Relaxed structures from a DFT study of the Σ9 (114)[1-10] symmetric tilt grain boundary in rock-salt HfN

They can include metastable forms and reference structures, such as a clean host or a free molecule. Learned potentials proposed many of the starting structures, and made any amorphous part.

One form of the boundary (46 Hf and 46 N atoms), relaxed in r2SCAN:
92
Lattice="3.1999 0 0 0 13.576 0 0 0 26.3699" pbc="T T T"
N 0.8 5.69 0.068
N 2.4 0.432 0.536
Hf 2.4 7.208 0.521
Hf 0.8 1.95 1.055
N 0.8 8.7 1.12
N 2.4 3.421 1.642
Hf 2.4 10.21 1.661
Hf 0.8 4.943 2.208
N 0.8 11.73 2.163
N 2.4 6.44 2.642
Hf 2.4 13.229 2.696
N 0.8 1.178 3.157
Hf 0.8 7.875 3.261
N 2.4 9.417 3.739
Hf 2.4 2.551 3.938
N 0.8 3.986 4.145
Hf 0.8 10.982 4.343
N 2.4 12.553 4.698
N 0.8 7.255 5.486
N 2.4 1.614 5.782
Hf 0.8 5.177 5.771
Hf 2.4 8.647 5.809
Hf 0.8 0.091 5.92
N 0.8 3.971 7.441
Hf 0.8 10.769 7.442
Hf 2.4 2.513 7.649
N 2.4 9.276 7.923
N 0.8 1.083 8.326
Hf 0.8 7.823 8.456
Hf 2.4 13.122 8.884
N 2.4 6.328 8.991
Hf 0.8 4.85 9.393
N 0.8 11.639 9.515
N 2.4 3.337 9.958
Hf 2.4 10.123 9.974
Hf 0.8 1.822 10.477
N 0.8 8.581 10.517
N 2.4 0.324 11.025
Hf 2.4 7.085 11.125
N 0.8 5.567 11.567
Hf 0.8 12.394 11.58
Hf 2.4 4.097 12.128
N 2.4 10.868 12.113
N 0.8 2.59 12.658
Hf 0.8 9.361 12.673
Hf 2.4 1.083 13.176
N 2.4 7.886 13.252
Hf 0.8 6.368 13.706
N 0.8 13.144 13.721
Hf 2.4 11.626 14.24
N 2.4 4.876 14.305
Hf 0.8 3.366 14.846
N 0.8 10.155 14.827
N 2.4 1.846 15.347
Hf 2.4 8.633 15.393
N 0.8 7.136 15.827
Hf 0.8 0.347 15.881
N 2.4 12.398 16.342
Hf 2.4 5.701 16.446
N 0.8 4.159 16.924
Hf 0.8 11.025 17.123
N 2.4 9.59 17.33
Hf 2.4 2.594 17.528
N 0.8 1.023 17.883
N 2.4 6.321 18.671
Hf 0.8 4.929 18.994
Hf 2.4 8.399 18.956
N 0.8 11.962 18.967
Hf 2.4 13.485 19.105
Hf 2.4 2.807 20.627
N 2.4 9.605 20.626
Hf 0.8 11.063 20.834
N 0.8 4.3 21.107
N 2.4 12.493 21.511
Hf 2.4 5.753 21.64
Hf 0.8 0.454 22.069
N 0.8 7.248 22.176
Hf 2.4 8.726 22.577
N 2.4 1.937 22.7
N 0.8 10.239 23.142
Hf 0.8 3.453 23.158
N 2.4 4.995 23.702
Hf 2.4 11.754 23.662
N 0.8 13.252 24.21
Hf 0.8 6.491 24.31
Hf 2.4 1.182 24.765
N 2.4 8.009 24.752
N 0.8 2.708 25.298
Hf 0.8 9.479 25.313
N 2.4 10.986 25.843
Hf 2.4 4.215 25.858
Hf 0.8 12.493 26.361

One form of the boundary (46 Hf and 46 N atoms), relaxed in r2SCAN:
92
Lattice="3.1999 0 0 0 13.576 0 0 0 26.1369" pbc="T T T"
N 2.341 12.599 0.013
Hf 0.745 0.546 0.41
N 0.742 7.361 0.474
N 2.346 2.079 0.976
Hf 2.337 8.884 1.008
Hf 0.75 3.578 1.53
N 0.731 10.348 1.666
N 2.346 5.089 2.054
Hf 2.327 11.87 2.221
Hf 0.742 6.581 2.64
N 0.742 13.358 2.602
Hf 2.361 1.279 2.97
N 2.332 8.089 3.105
N 0.762 2.751 3.589
Hf 0.707 9.471 3.862
Hf 2.353 4.211 4.223
N 2.297 11.025 4.297
N 0.758 5.789 4.588
Hf 0.809 1.74 5.589
N 0.783 8.41 5.639
Hf 2.384 6.9 5.815
Hf 1.217 11.973 5.907
N 2.563 0.026 6.053
N 2.471 10.772 7.166
Hf 2.466 3.837 7.262
Hf 0.816 9.19 7.537
N 0.867 2.34 7.739
N 2.429 7.734 8.106
Hf 2.471 0.856 8.152
Hf 0.845 6.211 8.71
N 0.867 12.987 8.788
Hf 2.462 11.509 9.216
N 2.455 4.695 9.335
Hf 0.861 3.173 9.807
N 0.853 10.002 9.756
Hf 2.446 8.462 10.258
N 2.463 1.661 10.361
Hf 0.867 0.182 10.938
N 0.852 6.962 10.85
Hf 2.457 5.443 11.402
N 2.461 12.231 11.353
N 0.86 3.931 11.932
Hf 0.856 10.745 11.917
N 2.455 9.216 12.427
Hf 2.463 2.449 12.546
Hf 0.854 7.712 12.97
N 0.859 0.977 13.081
N 2.458 6.215 13.543
Hf 2.455 13.03 13.479
N 0.854 11.497 14.044
Hf 0.863 4.692 14.077
Hf 2.449 9.998 14.599
N 2.469 3.228 14.734
N 0.854 8.487 15.122
Hf 0.873 1.706 15.29
N 2.458 0.218 15.67
Hf 2.458 6.995 15.709
Hf 0.839 12.297 16.039
N 0.868 5.487 16.174
N 2.438 10.825 16.658
Hf 2.493 4.105 16.931
Hf 0.847 9.365 17.292
N 0.903 2.551 17.365
N 2.441 7.787 17.656
N 2.417 5.166 18.708
Hf 2.39 11.836 18.657
Hf 0.816 6.676 18.884
Hf 1.983 1.603 18.976
N 0.637 13.55 19.122
N 0.729 2.804 20.235
Hf 0.734 9.739 20.331
Hf 2.384 4.386 20.605
N 2.332 11.236 20.807
N 0.771 5.842 21.174
Hf 0.729 12.72 21.22
Hf 2.355 7.365 21.778
N 2.333 0.589 21.856
Hf 0.738 2.067 22.284
N 0.745 8.881 22.404
N 2.347 3.574 22.824
Hf 2.339 10.403 22.876
Hf 0.754 5.114 23.326
N 0.737 11.915 23.43
N 2.348 6.614 23.919
Hf 2.333 13.394 24.006
N 0.739 1.345 24.422
Hf 0.743 8.133 24.47
Hf 2.344 2.831 24.986
N 2.34 9.645 25
N 0.745 4.36 25.496
Hf 0.737 11.127 25.614
Hf 2.346 5.864 26.038

One form of the boundary (46 Hf and 46 N atoms), relaxed in r2SCAN:
92
Lattice="3.1999 0 0 0 13.576 0 0 0 26.0954" pbc="T T T"
N 2.4 5.816 0.041
Hf 0.8 7.335 0.435
N 0.8 0.579 0.501
Hf 2.4 2.101 1.042
N 2.4 8.872 0.993
Hf 0.8 10.372 1.549
N 0.8 3.564 1.705
N 2.4 11.883 2.076
Hf 2.4 5.087 2.261
N 0.8 6.574 2.639
Hf 0.8 13.37 2.668
Hf 2.4 8.072 2.983
N 2.4 1.3 3.131
N 0.8 9.538 3.609
Hf 0.8 2.699 3.89
Hf 2.4 10.989 4.244
N 2.4 4.254 4.361
N 0.8 12.566 4.606
Hf 0.8 8.501 5.601
N 0.8 1.603 5.653
Hf 2.4 0.109 5.833
Hf 0.8 5.162 5.902
N 2.4 6.806 6.072
N 2.4 3.992 7.159
Hf 2.4 10.612 7.277
Hf 0.8 2.419 7.535
N 0.8 9.112 7.745
N 2.4 0.944 8.113
Hf 2.4 7.627 8.147
Hf 0.8 12.988 8.719
N 0.8 6.192 8.798
Hf 2.4 4.714 9.215
N 2.4 11.479 9.344
N 0.8 3.209 9.757
Hf 0.8 9.953 9.814
Hf 2.4 1.669 10.26
N 2.4 8.444 10.377
N 0.8 0.169 10.855
Hf 0.8 6.964 10.945
N 2.4 5.439 11.358
Hf 2.4 12.225 11.408
Hf 0.8 3.953 11.92
N 0.8 10.715 11.94
N 2.4 2.421 12.428
Hf 2.4 9.233 12.564
Hf 0.8 0.92 12.974
N 0.8 7.76 13.089
Hf 2.4 6.241 13.483
N 2.4 12.997 13.549
N 0.8 4.704 14.041
Hf 0.8 11.475 14.09
Hf 2.4 3.204 14.597
N 2.4 10.012 14.752
N 0.8 1.693 15.123
Hf 0.8 8.489 15.308
Hf 2.4 0.206 15.715
N 2.4 7.002 15.687
Hf 0.8 5.504 16.031
N 0.8 12.276 16.179
N 2.4 4.038 16.657
Hf 2.4 10.877 16.938
Hf 0.8 2.587 17.292
N 0.8 9.322 17.409
N 2.4 1.01 17.654
Hf 2.4 5.075 18.649
N 2.4 11.973 18.701
Hf 2.4 8.414 18.949
Hf 0.8 13.467 18.881
N 0.8 6.77 19.12
N 0.8 9.584 20.207
Hf 0.8 2.964 20.325
Hf 2.4 11.157 20.583
N 2.4 4.464 20.792
Hf 0.8 5.949 21.195
N 0.8 12.632 21.16
Hf 2.4 0.588 21.767
N 2.4 7.384 21.845
Hf 0.8 8.862 22.262
N 0.8 2.097 22.392
N 2.4 10.367 22.805
Hf 2.4 3.623 22.861
Hf 0.8 11.907 23.308
N 0.8 5.132 23.424
N 2.4 13.407 23.903
Hf 2.4 6.612 23.993
N 0.8 8.137 24.406
Hf 0.8 1.351 24.456
N 2.4 2.861 24.988
Hf 2.4 9.623 24.968
N 0.8 11.155 25.476
Hf 0.8 4.343 25.611
Hf 2.4 12.656 26.022

One form of the boundary (100 Hf and 100 N atoms), relaxed in r2SCAN:
200
Lattice="6.3998 0 0 3.1999 13.576 0 0 0 28.2545" pbc="T T T"
N 2.26 6.296 0.142
N 5.462 6.302 0.134
Hf 5.466 13.041 0.189
Hf 8.659 13.039 0.187
N 0.666 0.977 0.747
N 3.861 0.977 0.737
Hf 3.858 7.761 0.688
Hf 7.059 7.761 0.703
N 2.262 9.265 1.219
N 5.459 9.268 1.223
Hf 2.267 2.499 1.275
Hf 5.46 2.494 1.285
Hf 7.068 10.786 1.73
N 3.859 3.995 1.829
N 7.066 3.989 1.833
Hf 3.855 10.766 1.754
Hf 2.262 5.517 2.322
Hf 5.461 5.512 2.323
N 5.462 12.282 2.322
N 8.661 12.278 2.334
Hf 0.653 0.214 2.871
Hf 3.87 0.223 2.877
N 3.859 7.016 2.859
N 7.061 7.01 2.864
Hf 2.259 8.519 3.333
Hf 5.457 8.515 3.332
N 2.263 1.738 3.402
N 5.468 1.737 3.382
Hf 3.877 3.244 3.946
N 3.86 9.99 3.919
N 7.062 9.993 3.902
Hf 7.058 3.244 3.961
Hf 5.467 11.496 4.442
N 2.265 4.762 4.498
N 5.464 4.751 4.515
Hf 8.658 11.499 4.47
Hf 3.856 6.259 5.019
Hf 7.054 6.27 5.022
N 3.878 13.032 4.955
N 7.05 13.022 4.963
Hf 5.454 0.988 5.508
N 2.261 7.741 5.487
N 5.461 7.744 5.484
Hf 2.272 0.966 5.562
N 0.691 2.474 6.133
N 3.867 2.48 6.113
Hf 3.875 9.182 6.09
Hf 7.075 9.197 6.103
N 5.468 10.702 6.534
N 8.676 10.679 6.532
Hf 2.308 3.936 6.697
Hf 5.489 3.96 6.708
Hf 3.902 12.188 7.021
N 3.834 5.519 7.095
N 7.025 5.517 7.093
Hf 7.013 12.222 7.068
N 2.173 0.225 7.564
N 3.801 8.345 8.202
N 6.998 8.329 8.192
Hf 1.942 6.708 8.304
Hf 5.146 6.713 8.31
Hf 0.731 1.662 8.395
Hf 3.968 1.515 8.473
N 2.38 3.054 8.602
N 5.537 3.138 8.574
Hf 2.406 10.044 8.654
Hf 5.61 10.021 8.694
N 5.74 0.483 9.639
N 4.201 5.718 9.975
N 7.405 5.707 9.969
Hf 7.387 12.42 10.099
Hf 4.117 12.452 10.062
Hf 2.551 4.143 10.342
Hf 5.747 4.153 10.368
N 5.71 10.994 10.679
N 8.947 11.024 10.681
N 0.934 2.782 11.129
N 4.136 2.784 11.126
Hf 4.107 9.524 11.28
Hf 7.312 9.523 11.273
Hf 5.734 1.26 11.584
Hf 2.532 1.269 11.667
N 2.538 8.018 11.673
N 5.738 8.019 11.674
Hf 4.153 6.547 12.012
Hf 7.356 6.547 12.025
N 4.123 13.321 12.178
N 7.348 13.334 12.201
N 2.546 5.032 12.597
N 5.742 5.044 12.611
Hf 5.733 11.821 12.713
Hf 8.933 11.833 12.738
Hf 4.132 3.548 13.235
Hf 0.94 3.551 13.234
N 4.138 10.33 13.306
N 7.335 10.317 13.29
N 2.541 2.034 13.743
N 5.736 2.036 13.749
Hf 2.532 8.79 13.839
Hf 5.734 8.79 13.843
Hf 0.94 0.537 14.315
Hf 4.134 0.535 14.316
N 4.137 7.274 14.262
N 7.339 7.28 14.27
Hf 2.54 5.815 14.83
Hf 5.742 5.815 14.815
N 5.738 12.599 14.865
N 8.934 12.598 14.875
N 7.338 4.311 15.346
N 4.141 4.308 15.35
Hf 4.139 11.082 15.412
Hf 7.333 11.077 15.402
Hf 2.532 2.79 15.857
Hf 5.745 2.81 15.882
N 2.533 9.587 15.96
N 5.74 9.581 15.956
N 4.137 1.294 16.449
Hf 7.338 8.059 16.449
N 0.939 1.298 16.461
Hf 4.139 8.064 16.451
N 2.539 6.566 16.991
N 5.74 6.56 16.986
Hf 5.73 13.353 17.004
Hf 8.946 13.362 16.998
Hf 4.142 5.061 17.459
Hf 7.341 5.057 17.46
N 4.132 11.839 17.509
N 7.336 11.838 17.529
N 2.537 3.583 18.029
N 5.74 3.586 18.046
Hf 2.542 10.332 18.088
Hf 5.723 10.332 18.073
Hf 0.942 2.077 18.597
Hf 4.133 2.08 18.569
N 4.135 8.825 18.642
N 7.334 8.814 18.625
N 5.721 0.544 19.083
N 2.55 0.554 19.09
Hf 2.546 7.306 19.149
Hf 5.744 7.317 19.147
N 4.139 5.832 19.611
N 7.339 5.835 19.615
Hf 4.145 12.588 19.635
Hf 7.328 12.61 19.689
Hf 2.525 4.379 20.231
Hf 5.724 4.394 20.217
N 5.732 11.096 20.24
N 8.909 11.102 20.261
N 0.924 2.897 20.66
N 4.132 2.874 20.662
Hf 4.111 9.616 20.836
Hf 7.291 9.64 20.825
Hf 5.698 1.388 21.148
Hf 2.587 1.354 21.195
N 2.575 8.059 21.221
N 5.766 8.057 21.222
N 7.426 13.351 21.692
N 2.601 5.247 22.319
N 5.799 5.231 22.329
Hf 4.453 6.863 22.438
Hf 7.658 6.868 22.431
Hf 8.869 11.914 22.522
Hf 5.632 12.061 22.601
N 4.063 10.438 22.701
N 7.22 10.522 22.729
Hf 7.194 3.532 22.781
Hf 3.99 3.555 22.822
N 3.859 13.093 23.766
N 2.195 7.869 24.096
N 5.399 7.858 24.102
Hf 5.482 1.124 24.189
Hf 2.212 1.156 24.226
Hf 3.853 9.423 24.495
Hf 7.049 9.433 24.469
N 0.653 2.552 24.809
N 3.89 2.582 24.807
N 5.464 10.792 25.253
N 8.666 10.794 25.256
Hf 2.288 4.053 25.4
Hf 5.493 4.052 25.407
Hf 3.866 12.316 25.712
N 3.862 5.557 25.802
N 7.062 5.558 25.8
Hf 7.067 12.307 25.795
Hf 5.447 7.029 26.139
Hf 2.244 7.029 26.152
N 2.252 0.242 26.328
N 5.477 0.255 26.306
N 3.857 8.532 26.739
N 7.053 8.544 26.725
Hf 3.867 1.755 26.841
Hf 0.666 1.743 26.866
N 5.462 3.246 27.433
N 2.265 3.259 27.417
Hf 5.468 10.028 27.362
Hf 8.66 10.025 27.361
N 3.864 11.54 27.876
N 7.058 11.542 27.87
Hf 3.866 4.786 27.97
Hf 7.068 4.786 27.966

The cleaved cell (46 Hf and 46 N atoms, net moment 1.5 μB), relaxed in r2SCAN with forces of up to 0.20 eV/Å left:
92
Lattice="3.1999 0 0 0 13.576 0 0 0 39.3699" pbc="T T F"
Hf 2.383 8.782 6.599
Hf 0.783 10.815 8.035
N 0.783 3.785 8.304
Hf 2.383 2.588 8.7
N 2.383 9.365 8.67
Hf 0.783 7.796 9.088
N 0.783 0.987 9.186
Hf 2.383 13.13 9.648
N 2.383 6.348 9.713
Hf 0.783 4.864 10.059
N 0.783 11.605 10.227
N 2.383 3.3 10.71
Hf 2.383 10.104 10.678
N 0.783 8.578 11.214
Hf 0.783 1.778 11.358
N 2.383 0.243 11.752
Hf 2.383 7.097 11.854
N 0.783 5.555 12.281
Hf 0.783 12.35 12.349
N 2.383 10.832 12.844
Hf 2.383 4.069 12.856
Hf 0.783 9.33 13.413
N 0.783 2.601 13.476
Hf 2.383 1.048 13.907
N 2.383 7.854 13.99
Hf 0.783 6.346 14.441
N 0.783 13.11 14.49
N 2.383 4.847 15.042
Hf 2.383 11.59 14.973
Hf 0.783 3.345 15.596
N 0.783 10.12 15.573
N 2.383 1.829 16.101
Hf 2.383 8.593 16.126
Hf 0.783 0.314 16.638
N 0.783 7.103 16.573
N 2.383 12.371 17.073
Hf 2.383 5.674 17.215
N 0.783 4.119 17.665
Hf 0.783 10.989 17.852
N 2.383 9.559 18.061
Hf 2.383 2.568 18.315
N 0.783 0.987 18.632
N 2.383 6.304 19.446
Hf 0.783 4.898 19.746
Hf 2.383 8.378 19.695
N 0.783 11.922 19.691
Hf 2.383 13.436 19.887
Hf 2.383 2.787 21.383
N 2.383 9.586 21.363
Hf 0.783 11.06 21.574
N 0.783 4.282 21.858
N 2.383 12.5 22.212
Hf 2.383 5.753 22.345
Hf 0.783 0.447 22.797
N 0.783 7.244 22.935
Hf 2.383 8.727 23.298
N 2.383 1.949 23.45
Hf 0.783 3.466 23.911
N 0.783 10.224 23.875
Hf 2.383 11.769 24.357
N 2.383 4.991 24.458
Hf 0.783 6.477 25.043
N 0.783 13.243 24.964
Hf 2.383 1.18 25.489
N 2.383 7.989 25.509
N 0.783 2.687 26.065
Hf 0.783 9.482 26.054
N 2.383 11.01 26.482
Hf 2.383 4.203 26.634
N 0.783 5.73 27.125
Hf 0.783 12.479 27.131
N 2.383 0.455 27.599
Hf 2.383 7.22 27.68
Hf 0.783 1.941 28.217
N 0.783 8.706 28.228
Hf 2.383 10.241 28.64
N 2.383 3.418 28.788
Hf 0.783 4.931 29.199
N 0.783 11.723 29.243
Hf 2.383 13.242 29.708
N 2.383 6.471 29.848
N 0.783 1.175 30.373
Hf 0.783 8.056 30.482
N 2.383 9.529 30.828
Hf 2.383 2.718 31.03
Hf 0.783 11.031 31.225
N 0.783 4.191 31.355
Hf 2.383 5.782 31.857
N 2.383 12.401 31.911
N 0.783 6.987 32.244
Hf 0.783 0.416 32.365
N 2.383 1.633 32.771

The cleaved cell (46 Hf and 46 N atoms, net moment 1.7 μB), relaxed in r2SCAN with forces of up to 0.14 eV/Å left:
92
Lattice="3.1999 0 0 0 13.576 0 0 0 39.3699" pbc="T T F"
Hf 0.801 5.189 6.614
Hf 2.401 8.515 6.573
N 0.801 7.141 7.034
Hf 0.801 10.781 8.035
N 0.801 3.953 8.175
N 2.401 9.299 8.618
Hf 2.401 2.582 8.727
N 0.801 1.078 9.107
Hf 0.801 7.799 9.121
Hf 2.401 13.169 9.595
N 2.401 6.36 9.772
Hf 0.801 4.904 10.187
N 0.801 11.611 10.176
N 2.401 3.335 10.697
Hf 2.401 10.125 10.658
Hf 0.801 1.808 11.316
N 0.801 8.612 11.275
N 2.401 0.274 11.732
Hf 2.401 7.122 11.872
N 0.801 5.598 12.336
Hf 0.801 12.363 12.307
Hf 2.401 4.072 12.845
N 2.401 10.851 12.812
Hf 0.801 9.364 13.419
N 0.801 2.599 13.468
Hf 2.401 1.066 13.89
N 2.401 7.877 13.99
Hf 0.801 6.364 14.47
N 0.801 13.128 14.456
N 2.401 4.861 15.027
Hf 2.401 11.607 14.959
Hf 0.801 3.365 15.606
N 0.801 10.158 15.58
N 2.401 1.837 16.08
Hf 2.401 8.622 16.124
Hf 0.801 0.332 16.623
N 0.801 7.128 16.583
N 2.401 12.393 17.056
Hf 2.401 5.691 17.204
N 0.801 4.142 17.673
Hf 0.801 11.011 17.838
N 2.401 9.585 18.062
Hf 2.401 2.576 18.294
N 0.801 1 18.619
N 2.401 6.318 19.435
Hf 0.801 4.906 19.733
Hf 2.401 8.394 19.682
N 0.801 11.946 19.683
Hf 2.401 13.455 19.874
N 2.401 9.607 21.347
Hf 2.401 2.797 21.382
Hf 0.801 11.077 21.563
N 0.801 4.278 21.859
N 2.401 12.512 22.203
Hf 2.401 5.731 22.384
Hf 0.801 0.459 22.805
N 0.801 7.237 22.896
Hf 2.401 8.719 23.276
N 2.401 1.943 23.462
Hf 0.801 3.45 23.919
N 0.801 10.228 23.867
N 2.401 4.985 24.448
Hf 2.401 11.785 24.354
Hf 0.801 6.482 25.044
N 0.801 13.256 24.965
N 2.401 8.016 25.43
Hf 2.401 1.195 25.521
Hf 0.801 9.479 26.033
N 0.801 2.704 26.106
N 2.401 11.02 26.468
Hf 2.401 4.225 26.613
Hf 0.801 12.495 27.126
N 0.801 5.676 27.198
N 2.401 0.475 27.634
Hf 2.401 7.199 27.559
N 0.801 8.694 28.172
Hf 0.801 1.94 28.254
Hf 2.401 10.25 28.624
N 2.401 3.463 28.779
N 0.801 11.714 29.228
Hf 0.801 4.999 29.443
Hf 2.401 13.206 29.7
N 2.401 6.533 29.756
Hf 0.801 8.03 30.163
N 0.801 1.132 30.361
N 2.401 9.427 30.85
Hf 2.401 2.805 31.161
N 0.801 4.056 31.235
Hf 0.801 10.951 31.194
N 2.401 12.323 31.87
Hf 0.801 0.367 32.354
N 2.401 1.543 32.797
